Relaxed structures from a DFT study of the reaction Ir(acac)(CO)2* → Ir(acac)(CO)* + CO* on Si-terminated IrSi(011) (axes b < a < c) precovered with 6.4 Cl per nm²

They can include metastable forms and reference structures, such as a clean host or a free molecule. Learned potentials proposed many of the starting structures, and made any amorphous part.

A slab (Cl10Ir48Si48), relaxed in rev-vdW-DF2 with the first 48 atoms held:
106
Lattice="13.176 0 0 -5.5698 11.9409 0 0 0 22.5" pbc="T T F"
Si 6.923 2.416 6
Si -0.296 2.818 6
Si 2.237 5.401 6
Si 8.194 5.803 6
Si -2.449 8.386 6
Si 3.507 8.788 6
Si 6.04 11.371 6
Si -1.179 11.774 6
Ir 0.398 0.6 6.788
Ir 4.62 2.107 6.788
Ir 8.888 3.585 6.788
Ir -0.066 5.092 6.788
Ir 4.201 6.571 6.788
Ir 8.423 8.078 6.788
Ir -0.485 9.556 6.788
Ir 3.737 11.063 6.788
Ir 6.696 0.194 7.05
Ir 10.963 1.672 7.05
Ir 2.009 3.179 7.05
Ir 6.277 4.657 7.05
Ir -2.677 6.164 7.05
Ir 1.59 7.643 7.05
Ir 5.812 9.15 7.05
Ir -3.096 10.628 7.05
Si 2.703 0.961 7.837
Si 8.66 1.364 7.837
Si 11.193 3.947 7.837
Si 3.973 4.349 7.837
Si 6.506 6.932 7.837
Si -0.713 7.334 7.837
Si 1.82 9.917 7.837
Si 7.777 10.319 7.837
Si 12.434 0.724 8.916
Si 5.215 1.126 8.916
Si 7.747 3.709 8.916
Si 0.528 4.111 8.916
Si 3.061 6.694 8.916
Si 9.018 7.096 8.916
Si -1.625 9.68 8.916
Si 4.331 10.082 8.916
Ir 10.131 0.415 9.704
Ir 1.222 1.894 9.704
Ir 5.444 3.401 9.704
Ir 9.712 4.879 9.704
Ir 0.758 6.386 9.704
Ir 5.025 7.864 9.704
Ir -3.929 9.371 9.704
Ir 0.339 10.849 9.704
Ir 7.522 1.507 9.882
Ir 7.124 5.952 9.882
Ir -1.866 7.473 9.88
Ir 2.438 8.941 9.887
Ir 6.631 10.466 9.89
Ir -2.264 11.925 9.882
Ir -1.361 2.988 10
Ir 2.834 4.49 9.958
Si 3.508 2.276 10.736
Si -1.17 5.283 10.733
Si 4.849 5.635 10.72
Si 7.29 8.252 10.73
Si 0.148 8.612 10.707
Si 2.629 11.223 10.713
Si -4.59 11.611 10.735
Si 9.519 2.64 10.759
Si 0.149 2.087 11.857
Si 6.12 2.532 11.91
Si 8.632 5.092 11.918
Si 1.412 5.517 11.889
Si 3.958 8.102 11.928
Si -3.293 8.45 11.911
Si -0.759 11.061 11.901
Si 5.214 11.466 11.884
Ir -3.092 10.781 12.433
Ir 6.837 0.287 12.452
Ir 6.302 4.859 12.521
Ir -2.509 6.244 12.496
Ir 1.608 7.841 12.515
Ir 5.985 9.269 12.545
Ir 2.128 3.276 12.614
Ir 4.192 1.332 12.719
Ir 11.018 1.798 12.66
Ir 3.685 5.846 12.711
Ir 7.966 7.292 12.732
Ir -1.02 8.823 12.695
Ir 8.382 2.851 12.75
Ir -0.514 4.319 12.814
Ir 3.287 10.304 12.752
Ir 7.56 11.827 12.897
Si 8.953 0.624 13.633
Si 4.432 3.627 13.583
Si 10.333 4.054 13.629
Si -0.316 6.659 13.607
Si 5.655 7.009 13.599
Si 8.221 9.561 13.624
Si 0.96 9.988 13.572
Si 2.001 0.909 13.662
Cl 0.886 3.622 14.714
Cl 11.848 0.79 14.765
Cl 4.674 3.569 15.634
Cl 5.473 7.215 15.648
Cl 0.716 10.206 15.61
Cl 2.281 0.798 15.707
Cl 8.737 0.792 15.686
Cl 10.091 4.282 15.669
Cl -0.216 6.729 15.668
Cl 8.569 9.357 15.652

A slab (Cl10Ir48Si48), relaxed in rev-vdW-DF2 with the first 48 atoms held:
106
Lattice="13.176 0 0 -5.5698 11.9409 0 0 0 22.5" pbc="T T F"
Si 6.923 2.416 6
Si -0.296 2.818 6
Si 2.237 5.401 6
Si 8.194 5.803 6
Si -2.449 8.386 6
Si 3.507 8.788 6
Si 6.04 11.371 6
Si -1.179 11.774 6
Ir 0.398 0.6 6.788
Ir 4.62 2.107 6.788
Ir 8.888 3.585 6.788
Ir -0.066 5.092 6.788
Ir 4.201 6.571 6.788
Ir 8.423 8.078 6.788
Ir -0.485 9.556 6.788
Ir 3.737 11.063 6.788
Ir 6.696 0.194 7.05
Ir 10.963 1.672 7.05
Ir 2.009 3.179 7.05
Ir 6.277 4.657 7.05
Ir -2.677 6.164 7.05
Ir 1.59 7.643 7.05
Ir 5.812 9.15 7.05
Ir -3.096 10.628 7.05
Si 2.703 0.961 7.837
Si 8.66 1.364 7.837
Si 11.193 3.947 7.837
Si 3.973 4.349 7.837
Si 6.506 6.932 7.837
Si -0.713 7.334 7.837
Si 1.82 9.917 7.837
Si 7.777 10.319 7.837
Si 12.434 0.724 8.916
Si 5.215 1.126 8.916
Si 7.747 3.709 8.916
Si 0.528 4.111 8.916
Si 3.061 6.694 8.916
Si 9.018 7.096 8.916
Si -1.625 9.68 8.916
Si 4.331 10.082 8.916
Ir 10.131 0.415 9.704
Ir 1.222 1.894 9.704
Ir 5.444 3.401 9.704
Ir 9.712 4.879 9.704
Ir 0.758 6.386 9.704
Ir 5.025 7.864 9.704
Ir -3.929 9.371 9.704
Ir 0.339 10.849 9.704
Ir -1.367 2.97 9.877
Ir 2.829 4.484 9.886
Ir 7.122 5.957 9.902
Ir 2.436 8.941 9.877
Ir 6.632 10.454 9.886
Ir -2.251 11.928 9.902
Ir 7.522 1.509 9.955
Ir -1.851 7.479 9.955
Si 3.535 2.257 10.736
Si 9.523 2.65 10.718
Si -1.179 5.262 10.739
Si 4.845 5.613 10.732
Si 7.338 8.227 10.736
Si 0.15 8.62 10.718
Si 2.624 11.232 10.739
Si -4.528 11.583 10.732
Si 0.154 2.112 11.907
Si 6.096 2.56 11.894
Si 8.616 5.104 11.885
Si 1.42 5.471 11.904
Si 3.957 8.083 11.907
Si -3.277 8.531 11.894
Si -0.758 11.075 11.885
Si 5.223 11.441 11.904
Ir 10.989 1.831 12.461
Ir 2.188 3.264 12.483
Ir 1.616 7.801 12.461
Ir 5.991 9.235 12.483
Ir 6.808 0.304 12.597
Ir 6.308 4.868 12.579
Ir -2.565 6.275 12.598
Ir -3.065 10.839 12.579
Ir 8.385 2.866 12.735
Ir -0.511 4.302 12.724
Ir 3.686 5.849 12.721
Ir -0.988 8.836 12.735
Ir 3.292 10.273 12.724
Ir 7.49 11.82 12.721
Ir 4.177 1.38 12.867
Ir 7.98 7.35 12.867
Si 9.117 0.621 13.573
Si 1.848 1.064 13.626
Si 4.373 3.692 13.64
Si 10.406 3.899 13.614
Si -0.256 6.591 13.573
Si 5.651 7.035 13.626
Si 8.177 9.663 13.64
Si 1.033 9.869 13.614
Cl 5.601 0.659 14.726
Cl 9.404 6.629 14.726
Cl 9.329 0.509 15.624
Cl 1.535 1.364 15.648
Cl -0.044 6.479 15.624
Cl 5.338 7.335 15.648
Cl 4.453 3.788 15.703
Cl 10.622 3.784 15.669
Cl 1.249 9.755 15.669
Cl 8.256 9.758 15.702

A slab (Cl10Ir48Si48), relaxed in rev-vdW-DF2 with the first 48 atoms held:
106
Lattice="13.176 0 0 -5.5698 11.9409 0 0 0 22.5" pbc="T T F"
Si 6.923 2.416 6
Si -0.296 2.818 6
Si 2.237 5.401 6
Si 8.194 5.803 6
Si -2.449 8.386 6
Si 3.507 8.788 6
Si 6.04 11.371 6
Si -1.179 11.774 6
Ir 0.398 0.6 6.788
Ir 4.62 2.107 6.788
Ir 8.888 3.585 6.788
Ir -0.066 5.092 6.788
Ir 4.201 6.571 6.788
Ir 8.423 8.078 6.788
Ir -0.485 9.556 6.788
Ir 3.737 11.063 6.788
Ir 6.696 0.194 7.05
Ir 10.963 1.672 7.05
Ir 2.009 3.179 7.05
Ir 6.277 4.657 7.05
Ir -2.677 6.164 7.05
Ir 1.59 7.643 7.05
Ir 5.812 9.15 7.05
Ir -3.096 10.628 7.05
Si 2.703 0.961 7.837
Si 8.66 1.364 7.837
Si 11.193 3.947 7.837
Si 3.973 4.349 7.837
Si 6.506 6.932 7.837
Si -0.713 7.334 7.837
Si 1.82 9.917 7.837
Si 7.777 10.319 7.837
Si 12.434 0.724 8.916
Si 5.215 1.126 8.916
Si 7.747 3.709 8.916
Si 0.528 4.111 8.916
Si 3.061 6.694 8.916
Si 9.018 7.096 8.916
Si -1.625 9.68 8.916
Si 4.331 10.082 8.916
Ir 10.131 0.415 9.704
Ir 1.222 1.894 9.704
Ir 5.444 3.401 9.704
Ir 9.712 4.879 9.704
Ir 0.758 6.386 9.704
Ir 5.025 7.864 9.704
Ir -3.929 9.371 9.704
Ir 0.339 10.849 9.704
Ir 7.516 1.51 9.883
Ir -1.368 2.984 9.896
Ir 7.128 5.958 9.895
Ir 2.44 8.936 9.885
Ir 6.634 10.459 9.889
Ir -2.252 11.932 9.887
Ir 2.836 4.491 9.96
Ir -1.851 7.468 9.959
Si 3.515 2.278 10.747
Si 9.513 2.638 10.727
Si 4.863 5.619 10.738
Si 7.331 8.227 10.735
Si 0.17 8.613 10.721
Si 2.622 11.235 10.712
Si -4.547 11.601 10.712
Si -1.162 5.251 10.782
Si 0.146 2.13 11.875
Si 6.124 2.545 11.921
Si 8.636 5.082 11.889
Si 1.423 5.531 11.886
Si 3.953 8.081 11.923
Si -3.282 8.481 11.877
Si -0.728 11.096 11.918
Si 5.222 11.461 11.914
Ir 6.878 0.312 12.503
Ir 11.003 1.845 12.493
Ir 1.619 7.847 12.541
Ir 5.987 9.242 12.477
Ir -3.071 10.798 12.475
Ir 2.132 3.299 12.625
Ir 6.323 4.867 12.565
Ir -2.567 6.266 12.615
Ir 4.194 1.349 12.741
Ir 3.7 5.842 12.727
Ir -1.005 8.841 12.696
Ir 3.297 10.283 12.718
Ir 7.508 11.839 12.732
Ir 8.404 2.859 12.763
Ir -0.501 4.36 12.857
Ir 7.977 7.336 12.857
Si 9.095 0.618 13.592
Si 1.929 0.937 13.615
Si 4.443 3.628 13.606
Si -0.271 6.681 13.626
Si 5.652 7.032 13.629
Si 8.168 9.654 13.617
Si 0.98 10.01 13.581
Si 10.415 3.904 13.676
Cl 9.396 6.659 14.737
Cl 0.935 3.649 14.751
Cl 9.345 0.462 15.636
Cl 0.758 10.27 15.618
Cl 2.203 0.819 15.664
Cl 4.681 3.58 15.657
Cl 10.423 3.803 15.743
Cl -0.195 6.775 15.688
Cl 5.338 7.283 15.657
Cl 8.169 9.732 15.679

A slab (Cl10Ir48Si48), relaxed in rev-vdW-DF2 with the first 48 atoms held:
106
Lattice="13.176 0 0 -5.5698 11.9409 0 0 0 25" pbc="T T F"
Si 6.923 2.416 6
Si -0.296 2.818 6
Si 2.237 5.401 6
Si 8.194 5.803 6
Si -2.449 8.386 6
Si 3.507 8.788 6
Si 6.04 11.371 6
Si -1.179 11.774 6
Ir 0.398 0.6 6.788
Ir 4.62 2.107 6.788
Ir 8.888 3.585 6.788
Ir -0.066 5.092 6.788
Ir 4.201 6.571 6.788
Ir 8.423 8.078 6.788
Ir -0.485 9.556 6.788
Ir 3.737 11.063 6.788
Ir 6.696 0.194 7.05
Ir 10.963 1.672 7.05
Ir 2.009 3.179 7.05
Ir 6.277 4.657 7.05
Ir -2.677 6.164 7.05
Ir 1.59 7.643 7.05
Ir 5.812 9.15 7.05
Ir -3.096 10.628 7.05
Si 2.703 0.961 7.837
Si 8.66 1.364 7.837
Si 11.193 3.947 7.837
Si 3.973 4.349 7.837
Si 6.506 6.932 7.837
Si -0.713 7.334 7.837
Si 1.82 9.917 7.837
Si 7.777 10.319 7.837
Si 12.434 0.724 8.916
Si 5.215 1.126 8.916
Si 7.747 3.709 8.916
Si 0.528 4.111 8.916
Si 3.061 6.694 8.916
Si 9.018 7.096 8.916
Si -1.625 9.68 8.916
Si 4.331 10.082 8.916
Ir 10.131 0.415 9.704
Ir 1.222 1.894 9.704
Ir 5.444 3.401 9.704
Ir 9.712 4.879 9.704
Ir 0.758 6.386 9.704
Ir 5.025 7.864 9.704
Ir -3.929 9.371 9.704
Ir 0.339 10.849 9.704
Ir 7.514 1.518 9.911
Ir -1.376 2.973 9.881
Ir 2.842 4.499 9.894
Ir 6.625 10.459 9.881
Ir -2.253 11.928 9.892
Ir 7.117 5.97 10
Ir -1.841 7.481 9.956
Ir 2.433 8.944 9.966
Si 3.495 2.277 10.73
Si 9.484 2.652 10.728
Si -1.172 5.256 10.734
Si 7.314 8.273 10.725
Si 0.158 8.619 10.749
Si 2.605 11.263 10.732
Si -4.545 11.602 10.707
Si 4.811 5.634 10.796
Si 8.601 5.049 11.835
Si 0.133 2.111 11.901
Si 6.07 2.502 11.889
Si 1.427 5.51 11.869
Si 3.966 8.08 11.891
Si -3.271 8.507 11.876
Si -0.777 11.117 11.883
Si 5.201 11.427 11.905
Ir 10.973 1.82 12.431
Ir 2.142 3.292 12.497
Ir -2.587 6.246 12.543
Ir 5.992 9.224 12.515
Ir -3.091 10.826 12.52
Ir 6.839 0.299 12.57
Ir -0.503 4.331 12.743
Ir 6.318 4.765 12.66
Ir 1.652 7.779 12.669
Ir -1.002 8.831 12.742
Ir 3.288 10.28 12.719
Ir 7.468 11.809 12.699
Ir 4.144 1.36 12.769
Ir 7.979 7.287 12.78
Ir 8.425 2.858 12.869
Ir 3.732 5.854 12.875
Si 0.942 10.035 13.423
Si 9.111 0.606 13.61
Si 1.823 1.036 13.59
Si -0.379 6.601 13.62
Si 8.178 9.636 13.604
Si 4.261 3.609 13.693
Si 10.477 3.861 13.657
Si 5.715 7.052 13.675
Cl 9.345 6.543 14.665
Cl 7.18 3.777 14.761
Cl 2.482 6.809 14.776
Cl 9.388 0.373 15.65
Cl 1.53 1.26 15.622
Cl 10.742 3.738 15.703
Cl -0.57 6.774 15.681
Cl 5.703 7.194 15.737
Cl 8.353 9.681 15.661
Cl 4.151 3.582 15.76
